Relaxed structures: P63/mmc Sr(0001) on P63/mmc Nd(0001)

3 cells of Sr(0001) on 4 of Nd(0001), with [01-10] along [11-20]; the film is strained by −0.3% and −0.3% in the plane and +0.1% along its normal. The learned potential PET-MAD placed the film on the substrate, for up to three pairs of terminations. DFT then relaxed up to 6 Å on each side of the interface, with the rest of the substrate held and the rest of the film rigid, and the same atoms of each slab alone.

The interface (Nd16Sr12), relaxed in r2SCAN+rVV10:
28
Lattice="7.3814 0 0 -3.6907 6.3925 0 0 0 35.84" pbc="T T F"
Nd 0.012 2.121 6.678
Nd 3.702 2.121 6.678
Nd -1.834 5.317 6.678
Nd 1.857 5.317 6.678
Nd -1.83 3.185 9.496
Nd 1.861 3.185 9.496
Nd -3.675 6.381 9.496
Nd 0.015 6.381 9.496
Nd 1.83 1.089 12.515
Nd 5.641 1.073 12.536
Nd 3.633 4.165 12.536
Nd -0.073 4.378 12.546
Nd 3.748 0.255 15.417
Nd 1.605 3.216 15.411
Nd 5.522 3.215 15.442
Nd -3.585 6.256 15.406
Sr -0.619 1.115 18.773
Sr 3.117 3.216 18.771
Sr -0.618 5.324 18.775
Sr 4.325 1.117 22.366
Sr 0.637 3.245 22.364
Sr -3.054 5.378 22.364
Sr -0.589 1.134 25.927
Sr 3.102 3.265 25.927
Sr -0.589 5.396 25.927
Sr 4.336 1.137 29.381
Sr 0.645 3.268 29.381
Sr -3.046 5.399 29.381

The strained slab of P63/mmc Sr(0001) alone (Sr12), relaxed in r2SCAN+rVV10:
12
Lattice="7.3814 0 0 -3.6907 6.3925 0 0 0 24" pbc="T T F"
Sr -0.616 1.198 6.788
Sr 3.075 3.328 6.788
Sr -0.616 5.459 6.788
Sr 4.301 1.187 10.24
Sr 0.611 3.318 10.24
Sr -3.08 5.449 10.24
Sr -0.622 1.191 13.758
Sr 3.069 3.322 13.758
Sr -0.622 5.453 13.758
Sr 4.303 1.194 17.212
Sr 0.612 3.325 17.212
Sr -3.079 5.456 17.212
